Relaxed structures: amorphous Sb34Ge30Te36

A learned potential made each cell by melting and quenching, and DFT then relaxed it at 0 K.

A cell of the glass, with its volume free (30 Ge, 34 Sb and 36 Te atoms), relaxed in r2SCAN+rVV10:
100
Lattice="14.6295 0 0 0 14.6295 0 0 0 14.6295" pbc="T T T"
Ge 13.301 9.779 0.002
Sb 4.006 1.136 0.248
Sb 8.125 5.682 0.325
Ge 1.118 10.208 0.44
Ge 1.575 12.673 0.375
Te 12.06 3.226 0.672
Sb 4.936 7.322 0.739
Sb 9.609 8.141 0.676
Ge 10.95 0.647 0.879
Ge 2.385 8.088 1.017
Sb 13.094 7.318 1.069
Sb 6.299 13.689 1.188
Te 8.443 1.729 1.296
Sb 0.253 1.584 1.431
Ge 12.491 11.76 1.429
Ge 7.668 9.779 1.526
Te 4.052 3.862 1.631
Te 4.427 11.575 1.919
Sb 8.669 12.222 2.11
Te 2.026 14.18 2.488
Sb 1.622 3.76 2.889
Te 14.605 11.047 3.089
Ge 14.347 8.424 3.237
Sb 11.525 3.946 3.378
Te 11.742 14.476 3.528
Ge 9.227 2.495 3.633
Te 2.153 7.649 3.572
Sb 10.699 7.315 3.946
Te 6.716 8.904 3.885
Te 10.869 10.25 3.997
Te 7.969 4.869 4.121
Te 5.402 0.128 4.15
Ge 5.693 11.798 4.289
Sb 13.355 1.948 4.358
Sb 5.353 3.519 4.712
Sb 8.125 0.529 5.216
Ge 13.024 7.718 5.187
Te 4.817 6.159 5.483
Ge 8.685 9.824 5.489
Te 2.586 2.557 5.64
Te 3.485 11.272 5.839
Sb 0.649 14.448 6.194
Te 14.149 5.62 6.406
Ge 10.011 7.953 6.542
Ge 4.43 0.732 6.574
Sb 9.232 4.096 6.574
Sb 7.862 12.043 6.881
Sb 12.378 2.91 7.028
Sb 6.682 2.285 7.119
Te 10.601 0.603 7.17
Sb 12.327 9.163 7.339
Sb 11.313 12.395 7.283
Sb 2.896 5.319 7.413
Ge 5.461 10.929 7.536
Ge 2.878 13.55 7.514
Te 6.252 8.472 7.997
Ge 13.847 13.078 7.955
Sb 0.227 1.83 8.29
Te 2.38 8.064 8.336
Sb 8.957 6.305 8.371
Ge 13.321 6.955 8.615
Te 0.6 10.998 8.656
Sb 8.535 10.149 9.083
Te 5.055 4.775 9.182
Ge 11.334 5.842 9.629
Te 7.354 14.437 9.682
Ge 1.067 4.251 9.827
Te 3.248 0.826 9.872
Ge 10.209 0.085 10.016
Ge 0.765 6.736 9.999
Te 4.577 11.522 9.971
Te 13.448 0.016 10.128
Te 10.813 12.008 10.083
Te 11.732 3.325 10.256
Ge 4.585 8.665 10.267
Ge 7.177 11.881 10.728
Te 7.885 4.351 10.957
Sb 3.338 3.447 11.061
Sb 0.116 11.792 11.428
Ge 1.516 -0.001 11.809
Sb 7.245 8.833 11.934
Sb 14.06 3.919 11.971
Sb 12.901 9.516 12.009
Te 11.204 6.759 12.112
Ge 0.418 7.867 12.205
Ge 7.358 0.278 12.379
Te 2.192 9.859 12.363
Te 9.825 1.085 12.616
Ge 7.032 6.248 12.574
Te 4.391 6.225 12.812
Ge 9.752 9.391 12.882
Sb 9.949 4.256 13.018
Te 5.877 2.307 13.085
Te 3.451 13.264 13.222
Ge 6.857 12.585 13.291
Sb 1.537 2.275 13.437
Te 9.434 12.052 13.945
Te 13.784 13.382 14.137
Sb 5.741 9.875 14.247
Sb 0.81 6.266 14.396

A cell of the glass, with its volume free (30 Ge, 34 Sb and 36 Te atoms), relaxed in r2SCAN+rVV10:
100
Lattice="14.6801 0 0 0 14.6801 0 0 0 14.6801" pbc="T T T"
Sb 12.291 1.935 0.087
Ge 6.511 0.821 0.446
Ge 1.027 10.503 0.597
Ge 10.407 0.157 0.657
Sb 6.044 5.138 0.672
Te 0.266 4.067 0.859
Te 11.29 6.043 0.967
Ge 3.086 7.693 1.313
Sb 13.381 11.766 1.328
Te 1.265 14.386 1.263
Te 0.398 8.068 1.36
Te 12.094 9.203 1.419
Te 9.001 11.55 1.668
Ge 6.708 2.811 1.854
Sb 3.14 11.663 1.917
Sb 2.351 2.368 1.965
Sb 12.456 3.794 2.279
Sb 5.45 13.885 2.432
Te 3.864 5.446 2.484
Te 4.773 9.288 2.561
Te 9.161 2.737 2.685
Sb 10.721 13.417 2.937
Ge 0.42 13.979 3.718
Te 5.107 1.714 3.754
Te 13.215 1.109 3.991
Sb 8.067 10.101 3.954
Te 0.148 5.408 4.077
Sb 9.828 6.842 4.074
Te 0.006 11.364 4.138
Sb 12.103 8.622 4.32
Ge 6.927 12.581 4.418
Sb 1.048 2.647 4.588
Te 6.991 4.989 5.132
Te 2.582 8.345 5.092
Sb 2.793 11.397 5.055
Te 8.959 14.121 5.078
Ge 8.128 2.297 5.176
Sb 10.542 10.811 5.445
Te 2.301 14.474 5.458
Sb 11.106 4.901 5.839
Ge 13.674 5.373 6.348
Ge 8.347 6.966 6.364
Te 3.277 3.76 6.547
Sb 10.549 2.211 6.554
Ge 4.485 6.996 6.721
Te 6.468 8.845 6.75
Te 5.469 12.633 6.658
Ge 13.574 11.094 6.83
Te 12.711 13.601 7.118
Ge 3.938 1.218 7.391
Ge 5.662 4.593 7.432
Sb 13.313 7.766 7.41
Ge 1.302 8.444 7.437
Te 14.412 3.249 7.738
Te 10.115 9.385 7.912
Te 1.423 11.058 7.894
Te 6.462 1.893 7.961
Sb 9.908 5.903 8.375
Sb 7.9 13.09 8.404
Te 3 7.318 9.039
Sb 14.54 14.666 8.962
Sb 9.318 3.109 9.052
Ge 2.559 3.924 9.607
Sb 8.199 10.561 9.707
Ge 12.794 6.576 9.827
Sb 12.724 11.024 9.771
Ge 13.327 4.142 9.923
Te 3.135 1.16 10.022
Te 7.546 6.919 10.031
Sb 10.754 13.13 10.001
Ge 5.778 9.295 10.087
Te 4.428 11.946 10.312
Ge 11.472 2.72 10.625
Ge 6.405 13.725 10.595
Ge 12.485 0.45 10.656
Ge 5.733 1.671 10.752
Sb 0.247 12.484 10.944
Te 4.902 4.661 11.011
Te 0.093 7.882 11.146
Te 0.556 3.731 11.671
Ge 11.33 7.163 11.723
Ge 8.958 6.682 12.163
Sb 9.858 11.404 12.159
Sb 12.542 9.478 12.284
Ge 7.598 12.793 12.633
Ge 6.093 9.372 12.743
Sb 1.942 10.188 12.716
Sb 13.946 14.507 12.796
Ge 11.207 3.553 12.954
Te 8.61 4.148 12.971
Sb 3.63 12.493 13.033
Ge 12.478 5.665 13.338
Ge 0.355 5.962 13.324
Te 3.817 7.905 13.388
Sb 8.534 0.461 13.482
Te 4.377 1.204 13.591
Sb 3.95 4.09 13.584
Te 8.249 8.453 13.943
Sb 11.803 12.941 13.874
Sb 5.944 11.52 14.361

A cell of the glass, with its volume free (30 Ge, 34 Sb and 36 Te atoms), relaxed in r2SCAN+rVV10:
100
Lattice="14.7099 0 0 0 14.7099 0 0 0 14.7099" pbc="T T T"
Ge 2.771 14.577 0.014
Te 0.279 8.343 0.297
Te 0.198 13.888 0.315
Ge 10.73 4.16 0.459
Ge 4.156 7.015 0.635
Ge 5.195 2.557 0.69
Sb 1.248 3.737 0.669
Sb 9.386 10.422 0.867
Sb 11.794 12.023 0.895
Te 12.386 2.214 1.061
Ge 8.399 3.759 1.238
Sb 8.073 14.4 1.431
Sb 11.327 6.559 1.689
Sb 5.483 4.962 1.866
Te 4.153 13.579 2.035
Sb 8.477 6.68 2.219
Te 3.58 9.002 2.335
Sb 10.783 0.292 2.415
Ge 2.919 4.56 2.582
Ge 6.348 10.949 2.824
Te 1.113 11.422 2.848
Sb 5.385 1.17 3.069
Te 8.908 2.293 3.361
Sb 13.018 11.326 3.495
Sb 13.373 8.403 3.551
Ge 7.244 8.696 3.64
Te 0.983 1.018 3.695
Ge 3.163 2.485 3.868
Te 14.251 5.013 3.91
Te 8.313 12.601 3.888
Ge 1.372 8.934 3.978
Sb 5.056 7.354 4.466
Sb 2.021 6.043 4.746
Sb 10.177 10.628 4.877
Sb 2.427 13.455 5.054
Ge 13.95 2.59 5.233
Te 4.932 11.265 5.215
Te 10.825 4.526 5.428
Te 6.706 5.02 5.472
Te 11.73 0.309 5.726
Ge 8.52 8.651 5.757
Ge 2.929 3.781 5.964
Te 12.361 8.298 6.179
Ge 8.931 6.203 6.366
Te 4.468 0.221 6.586
Te 2.046 9.393 6.603
Ge 4.794 8.971 6.686
Ge 13.618 11.427 6.751
Ge 6.462 13.037 6.767
Ge 12.863 5.744 6.938
Ge 10.514 2.297 6.982
Sb 10.925 12.344 7.116
Te 7.924 1.961 7.23
Te 0.594 13.578 7.277
Te 0.858 3.089 7.391
Sb 1.105 6.847 7.543
Sb 4.974 4.163 7.653
Sb 7.5 9.571 8.153
Ge 9.055 5.714 8.771
Sb 3.675 6.511 8.773
Te 10.233 10.065 9.052
Te 5.077 12.824 9.078
Sb 9.545 14.14 9.191
Sb 11.938 2.707 9.255
Te 11.542 6.369 9.34
Sb 1.81 11.556 9.268
Ge 7.912 3.535 9.413
Te 13.712 10.976 9.474
Sb 12.498 14.552 9.501
Sb 3.18 2.098 9.57
Te 7.284 7.304 9.829
Ge 2.706 4.668 10.502
Ge 14.528 8.103 10.602
Sb 0.763 0.958 10.776
Te 9.692 2.127 10.883
Te 6.536 11.129 10.852
Te 5.459 1.297 11.09
Sb 9.297 11.908 11.106
Te 2.319 9.147 11.271
Ge 1.557 13.226 11.35
Ge 0.708 5.894 11.556
Ge 6.68 3.573 11.731
Te 13.543 4.107 12.195
Te 4.556 5.148 12.325
Te 12.205 14.691 12.337
Sb 10.885 5.058 12.604
Te 3.764 12.969 12.813
Ge 13.414 8.569 12.907
Sb 12.569 11.114 12.948
Sb 9.45 8.934 13.078
Ge 0.311 12.061 13.138
Ge 14.294 1.437 13.313
Sb 3.18 2.345 13.647
Ge 11.463 7.379 13.806
Sb 2.295 10.393 13.89
Sb 1.909 6.171 14.035
Te 5.64 8.672 13.976
Te 7.472 1.836 14.142
Sb 7.757 6.856 14.1
Te 7.792 12.327 14.223

A cell of the glass, with its volume free (30 Ge, 34 Sb and 36 Te atoms), relaxed in r2SCAN+rVV10:
100
Lattice="14.666 0 0 0 14.666 0 0 0 14.666" pbc="T T T"
Ge 5.411 5.746 0.05
Te 12.782 14.406 0.129
Ge 8.87 7.73 0.215
Te 10.386 10.923 0.632
Sb 4.494 0.418 0.774
Te 8.173 5.311 0.82
Ge 5.066 8.051 1.075
Sb 3.31 10.096 1.061
Sb 0.616 2.549 1.257
Te 12.616 5.805 1.329
Sb 2.052 5.107 1.574
Te 1.658 12.991 1.655
Ge 1.35 8.378 1.873
Te 4.699 4.184 2.107
Ge 10.167 8.722 2.117
Ge 14.081 9.961 2.137
Sb 12.258 11.998 2.377
Sb 7.449 1.832 2.716
Te 11.933 2.182 2.789
Ge 12.498 8.08 2.797
Ge 9.556 5.693 3.143
Te 8.575 13.925 3.246
Ge 1.518 1.148 3.401
Ge 9.665 3.205 3.464
Sb 5.732 8.613 3.649
Sb 4.119 0.679 3.668
Ge 0.474 11.824 3.717
Sb 4.925 11.452 3.942
Ge 11.551 14.516 4.014
Te 8.739 9.823 4.163
Te 0.24 4.969 4.313
Ge 1.692 8.531 4.445
Te 14.378 14.214 4.764
Te 11.348 10.892 4.921
Te 7.607 5.825 5.01
Te 3.763 7.03 4.98
Ge 1.421 2.816 5.23
Sb 2.476 10.964 5.331
Sb 12.105 7.418 5.387
Sb 12.445 4.521 5.576
Sb 6.976 1.404 5.91
Ge 9.406 2.576 5.863
Te 3.921 3.103 5.941
Ge 8.473 13.783 5.962
Ge 6.513 12.048 6.147
Ge 9.038 7.782 6.265
Te 11.09 0.657 6.576
Sb 14.596 8.427 6.554
Sb 1.608 12.88 7.434
Te 4.71 13.497 7.425
Te 0.295 2.083 7.473
Sb 1.299 6.067 7.474
Te 6.578 8.12 7.675
Te 13.513 12.084 7.697
Ge 9.184 4.108 7.813
Sb 13.658 4.511 8.203
Ge 7.13 10.669 8.176
Ge 3.36 1.799 8.339
Sb 6.558 4.547 8.347
Te 9.771 10.755 8.358
Te 6.29 1.787 8.714
Te 10.461 6.269 8.664
Te 3.314 9.211 9.077
Te 10.194 2.441 9.622
Sb 9.187 13.334 9.592
Ge 14.292 10.977 9.949
Ge 2.156 11.667 9.862
Te 2.943 3.918 10.017
Ge 4.496 12.846 9.984
Sb 1.629 7.135 10.137
Sb 13.145 1.125 10.355
Sb 7.588 7.84 10.36
Sb 13.741 8.384 10.388
Ge 6.236 11.169 10.495
Te 1.128 14.595 10.594
Ge 11.415 13.856 11.018
Te 6.992 5.129 11.108
Sb 10.222 4.753 11.253
Sb 5.062 8.959 11.433
Sb 4.826 0.323 11.526
Te 13.207 5.004 11.742
Sb 8.573 11.501 11.754
Te 12.456 11.603 11.77
Sb 7.571 0.831 12.08
Sb 3.785 3.296 12.657
Te 10.259 7.852 12.676
Te 2.395 10.335 12.969
Sb 13.239 2.282 13.108
Ge 1.754 14.071 13.115
Te 14.3 8.627 13.243
Ge 10.569 14.436 13.3
Te 2.457 5.722 13.525
Sb 4.197 12.898 13.467
Te 10.442 2.436 13.6
Ge 12.521 6.786 13.589
Sb 8.141 13.37 13.933
Sb 0.005 12.226 14.057
Ge 2.383 1.568 14.225
Te 6.908 9.371 14.34
Sb 6.599 2.206 14.571

A cell of the glass, with its volume free (30 Ge, 34 Sb and 36 Te atoms), relaxed in r2SCAN+rVV10:
100
Lattice="14.5737 0 0 0 14.5737 0 0 0 14.5737" pbc="T T T"
Ge 9.218 3.291 0.106
Ge 10.442 7.914 0.259
Te 14.515 7.79 0.356
Sb 0.76 12.135 0.515
Te 3.92 0.099 0.627
Sb 4.577 2.955 0.842
Sb 12.053 9.955 1.013
Sb 2.505 6.973 1.245
Ge 0.301 1.632 1.349
Ge 11.3 2.667 1.324
Sb 5.997 5.948 1.264
Te 9.512 11.286 1.372
Ge 8.341 4.847 1.817
Te 11.514 0.038 1.932
Ge 6.901 8.357 1.939
Ge 2.24 2.869 2.246
Ge 13.494 5.94 2.173
Sb 3.847 11.431 2.201
Sb 7.525 14.426 2.279
Sb 10.359 6.456 2.543
Te 1.438 5.172 3.273
Sb 5.97 1.99 3.424
Ge 5.292 9.523 3.401
Ge 5.678 12.89 3.533
Sb 13.605 1.078 3.64
Sb 8.956 8.798 3.635
Ge 11.94 9.399 3.718
Sb 11.983 3.617 3.766
Ge 7.996 3.643 3.902
Ge 0.479 13.128 4.199
Sb 9.623 14.257 4.258
Te 4.819 5.542 4.353
Te 13.67 7.485 4.408
Te 2.489 1.464 4.482
Ge 9.838 2.335 4.817
Sb 3.428 8.165 4.785
Te 12.783 11.722 4.845
Sb 6.956 11.018 4.901
Te 2.432 11.274 4.877
Ge 5.133 14.467 5.401
Ge 7.08 5.223 5.581
Ge 0.925 3.14 6.009
Te 7.933 7.645 6.069
Ge 14.389 10.107 6.382
Sb 10.909 6.544 6.689
Ge 0.019 13.851 6.691
Te 7.566 14.076 6.652
Te 2.488 5.23 7.007
Te 12.931 4.441 7.259
Sb 4.818 8.263 7.34
Ge 5.649 10.891 7.256
Te 12.16 0.211 7.354
Te 9.635 2.771 7.394
Sb 9.959 11.283 7.399
Te 4.968 2.537 7.467
Sb 3.942 13 7.503
Sb 11.926 9.144 7.591
Te 1.438 1.234 7.944
Sb 7.225 4.193 8.049
Sb 0.176 6.392 8.177
Te 0.404 11.875 8.342
Ge 7.663 10.717 8.758
Sb 5.884 0.116 9.01
Ge 13.498 1.873 9.102
Ge 3.142 3.632 9.228
Te 2.62 8.861 9.171
Te 9.865 6.321 9.35
Sb 11.397 12.355 9.661
Te 7.059 8.468 10.076
Ge 9.469 14.303 10.226
Sb 4.848 5.453 10.328
Sb 11.913 8.056 10.338
Te 0.308 5.213 10.739
Sb 4.775 10.082 10.696
Te 7.404 12.516 10.7
Te 11.432 3.251 10.767
Te 14.062 0.029 11.227
Te 7.45 2.465 11.228
Te 3.705 1.556 11.353
Te 10.463 10.22 11.438
Te 2.856 12.773 11.388
Sb 2.572 6.731 11.535
Te 14.452 10.01 11.781
Ge 5.268 3.67 12.372
Sb 9.369 4.747 12.37
Ge 12.193 1.483 12.5
Ge 1.218 1.789 12.467
Ge 4.991 13.773 12.737
Te 10.134 14.245 12.942
Ge 2.001 10.948 13.041
Te 11.677 6.365 13.153
Te 6.945 6.555 13.179
Sb 3.999 9.134 13.338
Sb 12.957 11.738 13.385
Sb 7.759 1.185 13.768
Te 2.38 4.891 13.888
Sb 8.111 9.214 14.224
Te 5.625 11.353 14.222
Sb 13.404 3.14 14.306
Ge 1.399 0.069 14.363

A cell of the glass, with its volume free (30 Ge, 34 Sb and 36 Te atoms), relaxed in r2SCAN+rVV10:
100
Lattice="14.589 0 0 0 14.589 0 0 0 14.589" pbc="T T T"
Sb 2.515 8.835 0.199
Sb 4.091 1.076 0.259
Sb 2.334 4.695 0.314
Ge 13.426 6.411 0.328
Sb 7.271 2.542 0.382
Sb 9.939 3.703 0.423
Ge 5.035 5.065 0.62
Te 11.471 12.974 0.689
Sb 8.269 6.044 0.98
Ge 11.64 8.165 1.221
Sb 8.67 12.936 1.161
Te 5.042 7.655 1.398
Sb 5.27 11.394 1.58
Ge 2.232 2.413 1.762
Te 1.038 7.114 1.928
Ge 14.323 1.926 2.318
Sb 2.542 10.752 2.362
Te 13.231 9.928 2.487
Te 0.398 13.82 2.54
Te 5.072 14.07 2.501
Te 13.175 4.843 2.551
Ge 10.735 3.764 2.979
Te 9.754 7.45 2.963
Sb 8.464 0.493 3.123
Te 11.213 1.163 3.448
Ge 4.123 7.153 3.826
Sb 11.248 11.46 3.766
Te 3.864 2.689 3.9
Te 7.465 4.077 4.114
Ge 2.495 13.076 4.294
Te 7.119 11.161 4.397
Ge 13.274 13.125 4.47
Ge 3.175 9.322 4.561
Sb 13.146 7.584 4.923
Ge 9.867 4.816 5.185
Sb 2.733 5.15 5.225
Te 6.408 7.264 5.254
Ge 2.347 0.954 5.402
Te 0.034 2.242 5.357
Te 0.497 11.416 5.428
Sb 8.418 13.407 5.526
Te 1.253 7.89 5.89
Te 11.486 9.734 6.221
Ge 7.209 2.696 6.326
Sb 5.326 9.947 6.384
Sb 12.828 0.289 6.532
Sb 12.918 5.124 6.545
Sb 5.957 0.222 6.564
Te 9.752 2.607 6.968
Ge 4.745 6.01 6.959
Te 3.916 12.427 7.17
Te 9.307 6.828 7.483
Te 3.239 1.87 7.736
Sb 0.214 13.181 7.77
Sb 0.745 5.044 8.161
Te 6.131 4.214 8.395
Te 7.677 9.953 8.393
Ge 11.31 5.564 8.575
Sb 12.661 11.079 8.61
Te 10.279 12.958 8.608
Te 3.99 7.916 8.757
Sb 0.692 9.481 8.819
Sb 7.323 0.042 9.079
Ge 1.38 0.655 9.242
Ge 6.506 12.089 9.526
Te 12.234 1.772 9.578
Ge 10.135 3.574 9.584
Ge 7.945 5.851 9.588
Ge 0.081 7.103 9.778
Ge 6.483 7.942 9.767
Sb 3.859 11.658 9.934
Sb 0.061 2.988 10.183
Ge 12.286 6.915 10.399
Te 10.884 9.137 10.412
Ge 3.055 14.119 10.778
Sb 3.531 5.11 10.904
Sb 5.311 0.951 10.966
Te 13.887 12.89 11.2
Ge 10.239 12.751 11.279
Sb 1.122 10.698 11.391
Te 7.784 11.719 11.835
Te 1.514 6.828 11.986
Sb 9.954 0.726 12.075
Te 7.305 3.948 12.347
Te 11.585 5.192 12.308
Sb 6.204 8.305 12.44
Ge 11.66 10.867 12.452
Te 2.754 2.915 12.553
Ge 5.389 5.739 12.788
Ge 6.23 13.762 12.754
Sb 14.281 4.245 12.97
Sb 8.891 7.296 12.98
Sb 4.448 11.819 13.387
Sb 2.362 13.734 13.408
Te 14.355 9.858 13.771
Ge 8.092 0.229 13.926
Te 13.842 1.481 14.004
Ge 14.321 12.713 13.958
Te 9.889 9.632 14.298
Ge 11.198 1.032 14.522
